Relaxed structures from a DFT study of the FeB-type TiSi(010) / 7.7 F atoms per nm² / FeB-type TiSi(010) junction

They can include metastable forms and reference structures, such as a clean host or a free molecule. Learned potentials proposed many of the starting structures, and made any amorphous part.

One of the parted halves (F2Si30Ti28), relaxed in r2SCAN with the first 24 atoms held:
60
Lattice="8.1992 0 0 2.1266 7.9186 0 0 0 40" pbc="T T F"
Si 6.375 0.028 6.5
Si 1.396 1.174 6.5
Ti 4.126 1.55 6.5
Ti 7.446 2.566 6.5
Si 3.339 3.987 6.5
Si 6.559 5.133 6.5
Ti 9.289 5.51 6.5
Ti 4.41 6.526 6.5
Ti 0 0 8.316
Si 2.729 0.376 8.316
Si 5.95 1.522 8.316
Ti 1.843 2.943 8.316
Ti 5.163 3.959 8.316
Si 7.892 4.336 8.316
Si 2.914 5.482 8.316
Ti 7.005 6.903 8.316
Si 6.375 0.028 10.131
Si 1.396 1.174 10.131
Ti 4.126 1.55 10.131
Ti 7.446 2.566 10.131
Si 3.339 3.987 10.131
Si 6.559 5.133 10.131
Ti 9.289 5.51 10.131
Ti 4.41 6.526 10.131
Si 5.949 1.515 11.947
Ti 5.165 3.952 11.94
Si 7.892 4.331 11.949
Ti 7.004 6.904 11.942
Si 2.724 0.383 11.955
Ti 1.841 2.948 11.956
Si 2.916 5.481 11.953
Ti 2.13 7.917 11.954
Si 6.561 5.119 13.74
Si 6.371 0.037 13.753
Si 1.401 1.186 13.776
Ti 4.126 1.555 13.766
Ti 7.428 2.554 13.771
Si 3.351 3.996 13.759
Ti 9.29 5.504 13.781
Ti 4.419 6.536 13.777
Ti 7.002 6.867 15.524
Si 2.75 0.415 15.615
Si 5.92 1.505 15.621
Ti 1.866 2.99 15.584
Ti 5.177 3.971 15.568
Si 7.835 4.293 15.596
Si 2.964 5.48 15.589
Ti 10.304 7.912 15.564
Ti 9.326 5.428 17.316
Si 1.36 1.204 17.398
Si 8.343 7.856 17.392
Si 3.493 4.144 17.5
Si 6.675 5.117 17.45
Ti 4.452 6.67 17.494
Ti 4.114 1.485 17.608
Ti 7.247 2.527 17.577
Si 2.135 7.581 18.489
Si 1.663 3.159 18.561
F 5.687 2.406 18.815
F 5.63 7.765 18.766

One of the parted halves (F3Si26Ti28), relaxed in r2SCAN with the first 24 atoms held:
57
Lattice="8.1992 0 0 2.1266 7.9186 0 0 0 40" pbc="T T F"
Ti 2.384 0.134 27.308
Ti 5.704 1.15 27.308
Si 8.433 1.526 27.308
Si 3.455 2.673 27.308
Ti 7.547 4.093 27.308
Ti 2.668 5.11 27.308
Si 5.397 5.486 27.308
Si 8.618 6.632 27.308
Si 3.88 1.178 29.124
Si 7.1 2.324 29.124
Ti 1.631 2.7 29.124
Ti 4.951 3.717 29.124
Si 9.043 5.137 29.124
Si 4.064 6.284 29.124
Ti 6.793 6.66 29.124
Ti 10.114 7.676 29.124
Ti 2.384 0.134 30.939
Ti 5.704 1.15 30.939
Si 8.433 1.526 30.939
Si 3.455 2.673 30.939
Ti 7.547 4.093 30.939
Ti 2.668 5.11 30.939
Si 5.397 5.486 30.939
Si 8.618 6.632 30.939
F 3.82 6.609 18.799
F 3.987 0.748 18.87
F 5.45 4.002 19.781
Si 8.337 1.617 19.946
Si 8.531 6.49 19.951
Ti 2.428 0.138 20.068
Ti 5.565 0.98 20.109
Ti 2.751 5.576 20.088
Ti 7.379 4.067 20.248
Ti 4.988 3.721 21.814
Si 9.06 5.148 21.826
Ti 10.112 7.631 21.834
Si 3.819 1.286 21.862
Si 7.082 2.222 21.872
Ti 1.56 2.695 21.874
Si 4.194 6.331 21.884
Ti 6.807 6.735 21.93
Ti 7.558 4.069 23.648
Ti 2.684 5.143 23.646
Ti 2.397 0.16 23.711
Ti 5.678 1.141 23.696
Si 8.422 1.508 23.688
Si 3.446 2.704 23.67
Si 5.416 5.47 23.68
Si 8.624 6.625 23.683
Si 3.875 1.198 25.501
Si 7.102 2.322 25.493
Ti 1.624 2.706 25.494
Ti 4.955 3.714 25.489
Si 9.045 5.139 25.485
Si 4.073 6.276 25.493
Ti 6.791 6.672 25.492
Ti 10.12 7.664 25.491
